Relaxed point defects in K2PtS (Cmcm)

Each is one defect in a periodic cell, named by the atoms that it adds and removes. Nearby atoms may have rearranged, and its site needn't be the most stable one. Unless it was free, the lattice is the bulk crystal's, which may come from another functional.

One K vacancy (K23Pt12S12, charge -1), loosely relaxed in r2SCAN:
47
Lattice="9.3305 0 -5.8378 9.3305 0 5.8378 4.6653 -10.846 0" pbc="T T T"
S 13.964 -9.089 -4.375
K 12.804 -6.15 -4.386
S 9.441 -5.403 -4.387
K 10.975 -2.562 -4.392
Pt 9.349 -7.222 -2.899
Pt 13.967 -3.539 -2.876
Pt 9.309 -0.053 -2.879
K 16.934 -4.791 -1.773
K 15.643 -8.189 -1.646
S 9.319 -9.138 -1.468
S 18.65 -9.139 -1.467
K 12.342 -8.287 -1.46
K 10.935 -4.703 -1.506
K 6.297 -1.068 -1.496
K 2.984 -1.03 -1.504
S 13.948 -5.444 -1.411
S 9.304 -1.925 -1.426
K 15.628 -1.072 -1.427
K 12.315 -1.041 -1.446
K 6.312 -8.19 -1.276
K 7.596 -4.79 -1.166
Pt 4.616 -3.532 -0.053
Pt 13.989 -10.826 0.013
Pt 9.421 -7.273 0.015
Pt 18.656 -7.22 -0.037
Pt 13.963 -3.566 0.026
K 11.002 -9.8 1.449
K 20.265 -9.743 1.445
K 15.691 -6.125 1.449
S 9.393 -5.374 1.449
K 7.699 -9.724 1.455
K 16.993 -9.714 1.455
S 14.008 -8.926 1.456
K 12.389 -6.147 1.451
K 7.67 -2.589 1.454
K 10.979 -2.562 1.456
K 17.001 -2.628 1.452
S 4.65 -1.714 1.456
S 13.995 -1.655 1.454
Pt 13.989 -10.835 2.904
Pt 9.425 -7.266 2.893
Pt 13.991 -3.573 2.886
K 12.345 -8.285 4.349
S 13.94 -5.453 4.316
S 9.302 -1.931 4.339
K 10.938 -4.703 4.418
Pt 9.302 -0.044 5.796

One S vacancy (K24Pt12S11, charge -2), loosely relaxed in r2SCAN:
47
Lattice="9.3305 0 -5.8378 9.3305 0 5.8378 4.6653 -10.846 0" pbc="T T T"
Pt 14.002 -10.532 -5.695
K 12.346 -6.121 -4.366
S 9.341 -5.299 -4.384
K 10.885 -2.414 -4.388
Pt 14.006 -10.529 -3.066
Pt 9.332 -7.261 -2.942
Pt 13.995 -3.591 -2.9
S 9.32 -9.195 -1.469
K 6.328 -8.274 -1.539
K 7.691 -4.723 -1.483
K 10.967 -4.714 -1.467
K 2.96 -1.06 -1.452
K 6.357 -1.067 -1.493
K 12.294 -1.06 -1.501
S 18.651 -9.181 -1.443
K 12.317 -8.277 -1.398
K 15.656 -8.27 -1.39
S 13.997 -5.492 -1.436
K 17.017 -4.723 -1.436
K 15.694 -1.069 -1.398
S 9.331 -2.053 -1.24
Pt 9.316 -0.022 -0.108
Pt 9.337 -7.279 -0.042
Pt 18.689 -7.259 0.039
Pt 4.627 -3.593 -0.035
Pt 13.999 -3.604 0.024
K 17.061 -9.791 1.45
K 7.566 -9.736 1.445
K 6.292 -6.161 1.448
K 15.662 -6.155 1.45
K 10.919 -9.828 1.467
K 20.44 -9.731 1.474
S 13.979 -9.106 1.459
K 12.375 -6.185 1.463
S 9.343 -5.445 1.461
K 7.663 -2.632 1.456
K 11.008 -2.622 1.46
K 17.081 -2.418 1.465
S 4.633 -1.729 1.454
S 14.009 -1.655 1.459
Pt 14.038 -3.607 2.888
Pt 9.302 -7.284 2.955
Pt 9.313 -0.024 3.025
S 9.327 -2.055 4.158
K 12.319 -8.275 4.321
S 13.999 -5.498 4.35
K 10.966 -4.72 4.374

One S vacancy (K24Pt12S11, charge -4), relaxed in r2SCAN:
47
Lattice="9.3305 0 -5.8378 9.3305 0 5.8378 4.6653 -10.846 0" pbc="T T T"
Pt 13.989 -10.554 -5.695
K 12.322 -6.082 -4.379
S 9.329 -5.192 -4.376
K 10.859 -2.377 -4.387
Pt 13.99 -10.559 -3.068
Pt 9.357 -7.227 -2.983
Pt 13.978 -3.583 -2.793
S 9.341 -9.159 -1.49
K 6.339 -8.288 -1.536
K 7.68 -4.707 -1.512
K 10.986 -4.699 -1.461
K 2.96 -1.041 -1.467
K 6.367 -1.045 -1.538
K 12.286 -1.045 -1.458
S 18.665 -9.164 -1.43
K 12.337 -8.306 -1.44
K 15.667 -8.293 -1.391
S 14.001 -5.567 -1.414
K 17.003 -4.703 -1.394
K 15.695 -1.051 -1.365
S 9.311 -2.099 -1.193
Pt 9.341 -7.247 -0.075
Pt 4.643 -3.591 -0.137
Pt 9.318 -0.031 -0.095
Pt 18.708 -7.23 0.062
Pt 14 -3.631 0.054
K 7.565 -9.743 1.449
K 12.377 -6.222 1.45
S 4.623 -1.851 1.449
K 10.922 -9.841 1.467
K 17.076 -9.78 1.452
K 20.401 -9.736 1.463
S 14.002 -9.08 1.46
K 15.676 -6.172 1.458
K 6.307 -6.136 1.464
S 9.355 -5.447 1.46
K 7.66 -2.637 1.463
K 10.997 -2.61 1.462
K 17.059 -2.42 1.47
S 13.988 -1.628 1.455
Pt 14.009 -3.62 2.839
Pt 9.315 -7.246 2.999
Pt 9.323 -0.028 3.02
S 9.316 -2.095 4.125
S 13.999 -5.551 4.304
K 12.334 -8.3 4.352
K 10.976 -4.704 4.373

One interstitial K atom (K25Pt12S12, charge +1), loosely relaxed in r2SCAN:
49
Lattice="9.3305 0 -5.8378 9.3305 0 5.8378 4.6653 -10.846 0" pbc="T T T"
K 10.939 -2.482 -4.455
S 14.063 -9.016 -4.299
K 12.449 -5.703 -4.013
K 11.144 -10.255 -3.832
Pt 9.506 -7.247 -2.939
Pt 9.449 -0.071 -2.901
Pt 14.068 -3.481 -2.78
K 16.966 -4.572 -1.585
S 9.377 -9.084 -1.476
S 18.623 -9.034 -1.499
K 15.582 -8.299 -1.504
K 7.614 -4.769 -1.51
S 9.294 -1.983 -1.521
K 3.005 -1.044 -1.49
K 6.34 -8.335 -1.41
K 12.405 -8.245 -1.446
S 14.009 -5.439 -1.375
K 10.907 -4.669 -1.363
K 12.314 -1.046 -1.427
K 15.606 -0.943 -1.41
S 4.543 -5.593 -1.325
K 6.277 -1.27 -1.318
Pt 18.218 -7.08 -0.15
Pt 9.251 -0.09 -0.081
Pt 23.175 -10.737 -0.039
Pt 9.246 -7.243 0.006
Pt 4.603 -3.609 0.047
Pt 13.965 -3.556 0.091
K 20.885 -7.909 0.336
K 10.973 -9.836 1.254
S 14.122 -9.029 1.265
K 17.135 -9.747 1.432
K 15.56 -6.175 1.449
K 12.323 -6.08 1.365
S 18.625 -5.417 1.44
S 9.307 -5.333 1.412
K 10.968 -2.55 1.423
K 17.009 -2.641 1.409
K 7.734 -9.776 1.51
K 6.315 -6.174 1.468
K 7.697 -2.544 1.505
S 4.664 -1.73 1.483
S 13.979 -1.784 1.61
Pt 9.465 -0.03 2.807
Pt 9.429 -7.223 2.856
Pt 13.946 -3.725 3.014
K 12.491 -8.369 3.619
K 10.901 -4.637 4.354
S 9.296 -1.788 4.371

One interstitial Pt atom (K24Pt13S12, charge -2), loosely relaxed in r2SCAN:
49
Lattice="9.3305 0 -5.8378 9.3305 0 5.8378 4.6653 -10.846 0" pbc="T T T"
K 12.163 -6.566 -4.812
S 14.016 -9.134 -4.473
S 9.293 -5.309 -4.351
K 11.153 -2.647 -4.251
Pt 14.001 -4.944 -3.247
Pt 9.323 -7.207 -2.91
Pt 9.276 -0.053 -2.904
Pt 13.985 -2.355 -2.655
K 16.837 -4.649 -1.654
K 6.325 -8.434 -1.563
K 15.578 -8.13 -1.627
K 11.158 -4.644 -1.607
K 3.005 -1.105 -1.57
K 6.324 -1.093 -1.554
S 9.356 -9.155 -1.511
K 12.383 -8.185 -1.485
S 9.279 -1.938 -1.454
S 18.638 -9.01 -1.425
K 7.701 -4.652 -1.444
K 12.142 -0.72 -1.078
K 15.825 -0.732 -1.095
S 14.001 -5.56 -0.989
Pt 9.413 -7.286 -0.056
Pt 13.99 -3.404 -0.115
Pt 18.538 -7.176 0.006
Pt 4.668 -3.897 0.047
Pt 9.247 -0.01 -0.005
S 4.659 -1.737 0.924
K 6.517 -6.578 1.012
K 10.944 -9.955 1.417
S 13.97 -8.987 1.448
S 9.381 -5.359 1.392
K 10.958 -2.644 1.378
K 17.009 -2.635 1.374
K 17 -9.706 1.497
K 12.334 -6.205 1.485
K 15.654 -6.197 1.505
K 7.5 -2.654 1.541
S 13.981 -1.726 1.534
K 7.748 -10.015 1.561
K 20.282 -9.762 1.587
Pt 9.383 -7.247 2.842
Pt 9.336 -0.092 2.848
Pt 13.997 -3.648 2.881
K 12.371 -8.38 4.185
S 14.009 -5.568 4.231
S 9.367 -1.988 4.289
K 10.981 -4.661 4.391
Pt 9.451 -0.116 5.767

One interstitial Pt atom (K24Pt13S12, charge -4), relaxed in r2SCAN:
49
Lattice="9.3305 0 -5.8378 9.3305 0 5.8378 4.6653 -10.846 0" pbc="T T T"
S 14.332 -9.122 -4.372
K 12.35 -6.16 -4.366
K 11.021 -2.569 -4.364
Pt 13.997 -3.553 -2.963
Pt 9.605 -0.005 -2.755
Pt 9.165 -7.064 -2.668
S 18.604 -9.029 -1.666
K 12.27 -8.314 -1.683
K 16.912 -4.562 -1.629
K 15.641 -0.88 -1.579
K 6.296 -8.194 -1.489
S 13.922 -5.53 -1.527
K 3.071 -0.996 -1.5
K 12.39 -0.993 -1.452
K 15.638 -8.204 -1.448
K 10.932 -4.658 -1.438
S 9.346 -1.916 -1.403
K 6.335 -0.867 -1.366
K 7.577 -4.542 -1.327
S 9.258 -9.02 -1.247
Pt 18.522 -7.071 -0.246
Pt 13.936 -3.603 -0.121
Pt 0.316 -0.002 -0.144
Pt 14.032 -10.788 0.067
Pt 9.223 -7.075 0.104
Pt 4.618 -3.56 0.057
K 6.287 -6.167 1.434
K 15.61 -6.181 1.43
K 16.919 -2.977 1.391
K 7.653 -2.455 1.438
S 13.935 -1.864 1.447
S 4.712 -1.604 1.448
K 16.415 -0.13 1.427
K 7.87 -9.777 1.458
K 17.146 -9.756 1.452
K 11.034 -9.614 1.458
S 14.034 -8.857 1.472
Pt 19.892 -8.548 1.481
K 12.265 -6.182 1.471
S 18.59 -5.412 1.46
S 9.272 -5.094 1.46
K 10.93 -2.501 1.463
Pt 9.222 -7.077 2.824
Pt 14.001 -10.806 2.866
Pt 13.991 -3.603 3.014
S 9.339 -1.909 4.339
K 10.929 -4.646 4.365
S 13.91 -5.502 4.452
K 12.277 -8.315 4.633

One interstitial S atom (K24Pt12S13, charge -2), loosely relaxed in r2SCAN:
49
Lattice="9.3305 0 -5.8378 9.3305 0 5.8378 4.6653 -10.846 0" pbc="T T T"
Pt 9.447 -0.108 -5.737
S 9.235 -5.402 -4.318
K 10.948 -2.772 -4.341
K 10.96 -9.855 -4.126
S 14.034 -9.225 -4.133
K 12.267 -6.436 -4.023
Pt 13.993 -3.873 -3.005
Pt 9.277 -7.237 -2.817
Pt 9.241 -0.138 -2.647
K 15.811 -1.091 -1.977
K 12.161 -1.045 -1.889
S 18.595 -8.997 -1.559
K 6.36 -8.501 -1.421
K 10.978 -4.691 -1.365
K 17.05 -4.709 -1.352
S 9.392 -9.165 -1.318
K 12.381 -8.336 -1.256
K 7.487 -4.838 -1.286
S 9.257 -2.061 -1.281
K 15.603 -8.38 -1.193
S 14.012 -5.535 -1.248
K 3.041 -1.158 -1.202
K 6.299 -1.148 -1.181
S 4.663 -6.25 -0.584
Pt 14.034 -3.409 -0.322
Pt 9.417 -7.225 0.017
Pt 18.584 -7.349 0.115
Pt 4.638 -3.954 0.165
S 14.058 -1.086 0.238
Pt 9.275 -0.054 0.176
K 11.064 -2.507 1.441
K 16.945 -2.489 1.415
S 4.633 -1.87 1.414
K 7.756 -9.767 1.46
K 10.974 -9.743 1.487
S 9.423 -5.284 1.461
K 7.686 -2.736 1.456
K 17.004 -9.867 1.625
S 13.966 -8.954 1.612
K 12.429 -6.021 1.699
K 15.529 -6.012 1.714
K 6.403 -6.407 1.807
Pt 14.003 -2.092 2.175
Pt 9.397 -7.169 2.875
Pt 9.357 -0.118 2.975
S 13.949 -3.78 3.579
S 9.402 -1.985 4.464
K 12.307 -8.581 4.582
K 11.146 -4.895 4.58

K in place of one Pt atom (K25Pt11S12, charge +1), loosely relaxed in r2SCAN:
48
Lattice="9.3305 0 -5.8378 9.3305 0 5.8378 4.6653 -10.846 0" pbc="T T T"
K 12.338 -6.13 -4.351
S 9.303 -5.345 -4.352
K 11.028 -2.692 -4.311
S 14.006 -8.716 -3.985
Pt 13.97 -3.603 -2.969
Pt 14.006 -10.795 -2.854
Pt 9.257 -7.252 -2.919
K 3.07 -1.165 -1.592
K 15.585 -1.171 -1.584
K 6.367 -8.162 -1.516
K 10.954 -4.722 -1.466
K 17.031 -4.745 -1.492
S 9.338 -1.82 -1.496
K 12.365 -1.041 -1.465
S 9.281 -9.145 -1.446
S 18.721 -9.138 -1.42
K 12.328 -8.242 -1.363
K 15.676 -8.235 -1.36
S 13.977 -5.435 -1.44
K 7.701 -4.694 -1.432
K 6.307 -1.039 -1.444
K 23.291 -10.844 -0.002
Pt 9.345 -7.25 -0.011
Pt 18.701 -7.23 0.032
Pt 4.631 -3.615 -0.037
Pt 13.986 -3.595 0.009
Pt 9.333 0 -0.002
K 17.021 -9.805 1.439
K 15.628 -6.153 1.432
S 9.353 -5.409 1.437
K 7.655 -2.61 1.358
K 11.002 -2.602 1.36
S 4.609 -1.707 1.416
S 14.047 -1.698 1.442
K 10.963 -9.804 1.459
S 13.99 -9.025 1.492
K 6.299 -6.1 1.488
K 12.376 -6.12 1.457
K 16.959 -2.687 1.517
K 7.741 -9.675 1.576
K 20.255 -9.676 1.592
Pt 14.071 -3.591 2.916
Pt 9.324 -0.05 2.851
Pt 9.358 -7.243 2.963
S 9.327 -2.129 3.984
K 12.297 -8.144 4.295
S 14.026 -5.5 4.347
K 10.993 -4.715 4.346

K in place of one Pt atom (K25Pt11S12, charge -1), loosely relaxed in r2SCAN:
48
Lattice="9.3305 0 -5.8378 9.3305 0 5.8378 4.6653 -10.846 0" pbc="T T T"
K 12.324 -6.14 -4.393
S 9.307 -5.272 -4.347
K 11.036 -2.664 -4.278
S 14.005 -8.716 -3.969
Pt 13.924 -3.618 -2.959
Pt 9.339 -7.229 -2.927
Pt 14 -10.794 -2.824
K 6.4 -8.18 -1.57
K 15.593 -1.151 -1.589
S 9.319 -9.16 -1.459
K 7.689 -4.698 -1.463
K 10.966 -4.709 -1.458
K 17.029 -4.728 -1.489
S 9.324 -1.852 -1.478
K 3.059 -1.15 -1.549
K 6.299 -1.034 -1.481
S 18.685 -9.103 -1.415
K 12.33 -8.226 -1.376
S 13.987 -5.439 -1.428
K 12.358 -1.035 -1.418
K 15.66 -8.226 -1.348
Pt 9.293 -7.235 -0.055
Pt 4.703 -3.625 -0.075
K 23.315 -10.842 -0.003
Pt 14.041 -3.61 0.049
Pt 9.332 0 -0.002
Pt 18.631 -7.22 0.07
K 7.667 -2.62 1.347
K 10.97 -9.81 1.416
K 12.364 -6.134 1.447
S 9.342 -5.406 1.424
K 10.998 -2.619 1.372
S 4.643 -1.743 1.411
K 17.027 -9.812 1.475
K 20.267 -9.694 1.549
S 14.003 -8.992 1.474
K 6.3 -6.116 1.49
K 15.642 -6.149 1.462
S 14.01 -1.686 1.455
K 7.734 -9.693 1.583
K 16.928 -2.665 1.571
Pt 9.329 -0.049 2.819
Pt 13.983 -3.616 2.921
Pt 9.401 -7.226 2.955
S 9.323 -2.127 3.965
K 12.29 -8.176 4.264
S 14.021 -5.571 4.342
K 11.003 -4.705 4.387

K in place of one Pt atom (K25Pt11S12, charge -3), loosely relaxed in r2SCAN:
48
Lattice="9.3305 0 -5.8378 9.3305 0 5.8378 4.6653 -10.846 0" pbc="T T T"
K 12.345 -6.155 -4.365
S 9.322 -5.284 -4.344
K 11.087 -2.688 -4.275
S 14.003 -8.734 -3.938
Pt 13.969 -3.615 -2.963
Pt 9.311 -7.225 -2.931
Pt 14.001 -10.826 -2.807
K 6.386 -8.17 -1.605
K 3.054 -1.143 -1.568
K 15.592 -1.147 -1.564
S 9.31 -9.2 -1.467
K 17.018 -4.701 -1.488
K 6.299 -1.044 -1.457
S 18.654 -9.16 -1.43
K 12.316 -8.236 -1.371
K 15.658 -8.225 -1.355
S 13.971 -5.434 -1.424
K 7.679 -4.697 -1.442
K 10.949 -4.696 -1.439
S 9.329 -1.882 -1.448
K 12.35 -1.038 -1.45
Pt 9.313 -7.254 -0.062
K 23.318 -10.844 -0.002
Pt 18.646 -7.232 0.043
Pt 4.682 -3.614 -0.046
Pt 9.332 0 -0.002
Pt 14.015 -3.59 0.057
K 10.977 -9.805 1.443
S 13.998 -8.963 1.444
K 12.38 -6.148 1.432
K 15.65 -6.148 1.439
S 9.358 -5.41 1.419
K 7.67 -2.619 1.351
K 11.012 -2.608 1.368
S 4.674 -1.682 1.426
K 17.028 -9.801 1.454
K 6.311 -6.145 1.483
S 14.019 -1.646 1.464
K 7.734 -9.697 1.557
K 20.273 -9.7 1.567
K 16.943 -2.676 1.602
Pt 9.326 -0.019 2.803
Pt 14.018 -3.618 2.928
Pt 9.359 -7.23 2.956
S 9.324 -2.111 3.935
K 12.24 -8.155 4.267
S 14.006 -5.561 4.339
K 10.983 -4.691 4.361

K in place of one S atom (K25Pt12S11, charge -1), loosely relaxed in r2SCAN:
48
Lattice="9.3305 0 -5.8378 9.3305 0 5.8378 4.6653 -10.846 0" pbc="T T T"
Pt 13.963 -10.813 -5.762
K 13.923 -8.036 -4.542
K 12.147 -5.614 -4.334
K 10.838 -2.432 -4.348
Pt 13.966 -10.667 -3.081
Pt 9.365 -7.277 -2.953
Pt 14.029 -3.529 -2.8
K 6.392 -8.313 -1.674
K 7.708 -4.769 -1.561
S 9.332 -9.202 -1.484
K 2.971 -1.078 -1.482
K 6.371 -1.088 -1.543
K 12.286 -1.069 -1.479
S 18.663 -9.182 -1.448
S 14.017 -5.502 -1.443
K 10.968 -4.754 -1.358
K 17.053 -4.72 -1.387
K 15.7 -1.069 -1.361
K 12.293 -8.301 -1.329
K 15.714 -8.277 -1.336
S 9.331 -2.127 -1.269
Pt 9.322 -0.07 -0.169
Pt 4.637 -3.549 -0.118
Pt 9.325 -7.291 -0.045
Pt 18.696 -7.269 0.036
Pt 13.98 -3.617 0.057
K 10.911 -9.855 1.428
K 7.639 -9.824 1.442
K 17.051 -9.82 1.423
S 13.979 -9.139 1.381
K 15.618 -6.182 1.424
K 6.527 -5.68 1.445
S 18.549 -5.315 1.445
K 10.993 -2.61 1.449
K 7.717 -2.535 1.444
K 20.306 -9.817 1.466
K 12.427 -6.21 1.453
S 9.476 -5.444 1.455
K 16.997 -2.523 1.487
S 4.634 -1.799 1.451
S 13.969 -1.676 1.472
Pt 9.34 -7.298 2.933
Pt 14.027 -3.65 2.878
Pt 9.321 -0.039 2.961
K 12.278 -8.324 4.17
S 9.337 -2.046 4.162
K 10.972 -4.731 4.287
S 14.007 -5.546 4.381

K in place of one S atom (K25Pt12S11, charge -3), loosely relaxed in r2SCAN:
48
Lattice="9.3305 0 -5.8378 9.3305 0 5.8378 4.6653 -10.846 0" pbc="T T T"
Pt 13.969 -10.682 -5.718
K 13.897 -7.985 -4.391
K 12.124 -5.583 -4.393
K 10.808 -2.379 -4.372
Pt 13.96 -10.674 -3.044
Pt 9.385 -7.255 -2.998
Pt 13.979 -3.568 -2.728
K 6.403 -8.33 -1.626
K 7.684 -4.761 -1.573
K 6.371 -1.074 -1.576
S 9.346 -9.191 -1.504
K 2.955 -1.075 -1.47
S 18.671 -9.216 -1.438
S 14.013 -5.626 -1.441
K 10.982 -4.763 -1.374
K 12.284 -1.077 -1.443
K 12.282 -8.357 -1.318
K 15.733 -8.335 -1.3
K 17.019 -4.754 -1.321
K 15.698 -1.087 -1.348
S 9.315 -2.149 -1.213
Pt 4.676 -3.58 -0.206
Pt 9.35 -7.294 -0.067
Pt 9.326 -0.091 -0.1
Pt 18.733 -7.267 0.055
Pt 13.998 -3.699 0.062
S 4.619 -1.929 1.445
K 10.932 -9.906 1.46
K 7.674 -9.844 1.457
K 17.068 -9.838 1.455
K 20.274 -9.846 1.451
S 14.012 -9.152 1.457
K 12.443 -6.279 1.453
K 15.639 -6.243 1.458
K 6.55 -5.674 1.482
S 9.498 -5.488 1.459
S 18.532 -5.218 1.47
K 7.7 -2.57 1.457
K 10.993 -2.646 1.459
K 16.99 -2.496 1.468
S 13.945 -1.709 1.452
Pt 13.988 -3.683 2.838
Pt 9.339 -7.288 2.995
Pt 9.325 -0.089 3.017
S 9.315 -2.146 4.132
K 12.277 -8.36 4.221
S 14.009 -5.623 4.335
K 10.978 -4.762 4.286

Pt in place of one K atom (K23Pt13S12, charge -3), loosely relaxed in r2SCAN:
48
Lattice="9.3305 0 -5.8378 9.3305 0 5.8378 4.6653 -10.846 0" pbc="T T T"
S 13.791 -9.366 -4.372
K 13.271 -6.211 -4.387
S 9.406 -5.416 -4.391
K 10.941 -2.618 -4.381
Pt 9.308 -7.212 -2.879
Pt 13.942 -3.481 -2.822
Pt 9.185 -0.165 -2.786
K 16.946 -4.837 -1.817
K 15.611 -8.127 -1.743
S 9.273 -9.142 -1.454
S 18.602 -9.141 -1.49
K 12.324 -8.278 -1.473
K 10.962 -4.723 -1.515
K 6.278 -1.058 -1.456
K 2.921 -0.994 -1.522
K 12.253 -1 -1.453
K 15.606 -1.05 -1.436
S 13.951 -5.376 -1.329
S 9.276 -2.021 -1.349
K 6.282 -8.13 -1.19
K 7.607 -4.828 -1.123
Pt 18.614 -7.219 -0.062
Pt 4.539 -3.472 -0.112
Pt 9.497 -7.229 0.015
Pt 13.924 -3.487 0.053
Pt 9.287 -0.019 0.053
K 10.947 -9.779 1.444
K 15.698 -6.124 1.445
K 16.937 -2.663 1.439
K 7.609 -9.651 1.454
K 16.924 -9.671 1.454
K 20.134 -9.684 1.455
S 13.973 -8.941 1.457
Pt 7.079 -6.571 1.462
K 12.545 -6.186 1.455
S 9.771 -5.274 1.452
K 7.598 -2.804 1.451
K 10.981 -2.508 1.463
S 4.594 -1.714 1.454
S 13.959 -1.545 1.453
Pt 9.521 -7.223 2.882
Pt 13.994 -3.499 2.854
Pt 9.252 -0.03 2.868
S 13.945 -5.382 4.236
S 9.266 -2.022 4.27
K 12.324 -8.28 4.38
K 10.959 -4.719 4.429
Pt 9.22 -0.153 5.707

Pt in place of one S atom (K24Pt13S11, charge -2), loosely relaxed in r2SCAN:
48
Lattice="9.3305 0 -5.8378 9.3305 0 5.8378 4.6653 -10.846 0" pbc="T T T"
Pt 14.016 -8.888 -4.38
K 12.337 -6.051 -4.358
K 10.952 -2.557 -4.376
Pt 9.295 -7.235 -2.929
Pt 14.023 -3.542 -2.867
Pt 9.321 -0.15 -2.863
S 9.333 -9.145 -1.47
K 12.392 -8.299 -1.514
K 15.612 -8.289 -1.52
K 7.69 -4.716 -1.472
K 10.972 -4.711 -1.473
K 17.012 -4.72 -1.462
K 6.346 -1.056 -1.479
K 2.98 -1.043 -1.481
K 12.309 -1.041 -1.469
S 18.668 -9.126 -1.448
K 6.278 -8.295 -1.412
S 13.99 -5.422 -1.384
K 15.679 -1.047 -1.409
S 9.336 -2.031 -1.268
Pt 4.615 -3.545 -0.055
Pt 9.372 -7.243 -0.039
Pt 18.635 -7.231 0.027
Pt 13.959 -3.553 0.048
Pt 9.326 -0.031 0.008
K 7.634 -9.752 1.446
K 15.62 -6.171 1.444
K 6.306 -6.033 1.438
K 10.966 -9.776 1.461
K 17.017 -9.737 1.454
K 20.375 -9.729 1.472
S 13.984 -8.993 1.454
K 12.378 -6.182 1.465
S 9.389 -5.402 1.455
S 18.604 -5.313 1.459
K 7.675 -2.616 1.452
K 11.013 -2.598 1.461
K 16.987 -2.552 1.451
S 4.659 -1.713 1.459
S 13.99 -1.588 1.461
Pt 9.371 -7.25 2.941
Pt 14.033 -3.559 2.869
Pt 9.316 -0.031 2.903
S 9.328 -2.031 4.182
S 14.001 -5.428 4.304
K 12.393 -8.298 4.442
K 10.976 -4.714 4.383
Pt 9.335 -0.15 5.777

Pt in place of one S atom (K24Pt13S11, charge -4), loosely relaxed in r2SCAN:
48
Lattice="9.3305 0 -5.8378 9.3305 0 5.8378 4.6653 -10.846 0" pbc="T T T"
Pt 14.031 -8.92 -4.382
K 12.333 -6.062 -4.375
S 9.282 -5.213 -4.371
K 10.938 -2.489 -4.387
Pt 9.304 -7.215 -2.976
Pt 13.977 -3.538 -2.788
Pt 9.332 -0.097 -2.794
S 9.342 -9.119 -1.484
K 12.381 -8.308 -1.519
K 15.626 -8.302 -1.5
K 7.671 -4.704 -1.495
K 10.989 -4.692 -1.492
K 2.976 -1.023 -1.519
K 6.339 -1.029 -1.496
S 18.671 -9.129 -1.439
K 6.293 -8.296 -1.424
S 13.999 -5.51 -1.382
K 16.996 -4.694 -1.402
K 12.306 -1.03 -1.411
K 15.666 -1.038 -1.404
S 9.311 -2.049 -1.229
Pt 9.387 -7.222 -0.068
Pt 4.645 -3.553 -0.142
Pt 18.664 -7.207 0.048
Pt 9.314 -0.027 0.033
Pt 13.985 -3.608 0.056
K 7.664 -9.781 1.446
K 17.025 -9.737 1.44
S 4.652 -1.819 1.445
K 10.988 -9.787 1.478
K 20.355 -9.752 1.467
S 14.006 -8.964 1.46
K 12.376 -6.216 1.453
K 15.648 -6.198 1.454
K 6.316 -6.041 1.471
S 9.384 -5.426 1.459
K 7.666 -2.631 1.463
K 11.006 -2.614 1.454
K 16.993 -2.503 1.473
S 13.978 -1.589 1.452
Pt 13.992 -3.584 2.827
Pt 9.326 -0.026 2.887
Pt 9.346 -7.214 3.001
S 9.315 -2.048 4.148
S 13.992 -5.484 4.266
K 12.378 -8.303 4.436
K 10.981 -4.697 4.399
Pt 9.32 -0.099 5.712

S in place of one K atom (K23Pt12S13, charge -3), loosely relaxed in r2SCAN:
48
Lattice="9.3305 0 -5.8378 9.3305 0 5.8378 4.6653 -10.846 0" pbc="T T T"
S 13.758 -9.45 -4.414
K 13.031 -6.156 -4.39
S 9.436 -5.414 -4.382
K 10.924 -2.579 -4.387
Pt 9.291 -7.189 -2.869
Pt 13.857 -3.439 -2.868
Pt 9.186 -0.178 -2.774
K 16.894 -4.933 -2.046
K 15.621 -8.139 -1.695
S 18.644 -9.128 -1.478
K 12.375 -8.259 -1.497
K 10.926 -4.699 -1.516
K 2.901 -0.97 -1.488
K 6.26 -1.047 -1.486
S 9.297 -9.102 -1.449
K 15.594 -1.068 -1.445
K 12.242 -0.976 -1.441
S 13.918 -5.321 -1.35
S 9.249 -2.028 -1.316
K 6.27 -8.13 -1.175
K 7.554 -4.965 -0.835
Pt 18.674 -7.186 -0.072
Pt 4.54 -3.431 -0.086
Pt 9.679 -7.263 0.036
Pt 9.289 -0.006 0.047
Pt 13.942 -3.465 0.051
K 16.958 -9.644 1.44
S 14.034 -8.9 1.442
S 9.814 -5.31 1.447
K 7.591 -2.668 1.449
K 10.994 -2.525 1.446
S 4.568 -1.629 1.449
K 11.022 -9.79 1.469
K 20.118 -9.674 1.46
K 7.649 -9.555 1.457
S 6.64 -6.697 1.479
K 12.586 -6.159 1.453
K 15.729 -6.048 1.472
K 16.915 -2.697 1.466
S 13.953 -1.521 1.459
Pt 13.973 -10.829 2.835
Pt 9.639 -7.257 2.882
Pt 13.934 -3.459 2.873
S 9.254 -2.039 4.192
S 13.926 -5.343 4.256
K 12.36 -8.262 4.392
K 10.942 -4.698 4.414
Pt 9.166 -0.206 5.649

S in place of one Pt atom (K24Pt11S13, charge -2), loosely relaxed in r2SCAN:
48
Lattice="9.3305 0 -5.8378 9.3305 0 5.8378 4.6653 -10.846 0" pbc="T T T"
K 10.815 -2.308 -4.662
K 11.302 -9.744 -4.405
K 12.333 -6.085 -4.314
S 14.007 -8.504 -3.595
Pt 9.302 -7.236 -3.013
Pt 13.967 -3.586 -2.918
Pt 14.004 -10.65 -2.616
S 9.294 -9.181 -1.583
K 10.941 -4.644 -1.574
S 18.708 -9.171 -1.472
K 6.281 -8.309 -1.477
K 17.005 -4.858 -1.47
K 7.716 -4.667 -1.53
S 9.33 -1.843 -1.488
K 15.864 -1.129 -1.509
K 12.356 -1.03 -1.5
S 4.726 -5.507 -1.427
K 6.305 -1.012 -1.443
S 13.951 -5.363 -1.345
K 15.678 -8.265 -1.155
K 12.299 -8.229 -1.177
Pt 9.3 -7.306 -0.141
Pt 18.706 -7.305 0.021
Pt 4.586 -3.555 -0.012
Pt 14.012 -3.541 0.108
Pt 9.317 -0.117 0.22
S 9.352 -5.524 1.34
K 7.622 -2.68 1.296
K 11.028 -2.68 1.285
K 17.112 -2.367 1.311
K 7.371 -9.733 1.401
S 18.646 -5.287 1.41
K 10.941 -9.853 1.498
K 17.041 -9.844 1.467
K 6.289 -6.099 1.471
K 12.406 -6.136 1.524
K 15.65 -6.137 1.513
S 4.556 -1.701 1.468
S 14.087 -1.657 1.53
S 13.98 -8.972 1.634
Pt 9.36 -7.3 2.913
Pt 9.319 -0.182 2.937
Pt 14.106 -3.577 2.99
S 9.344 -2.497 3.754
K 12.144 -1.104 4.253
K 12.399 -8.308 4.392
K 11.023 -4.849 4.381
S 13.982 -10.635 5.443
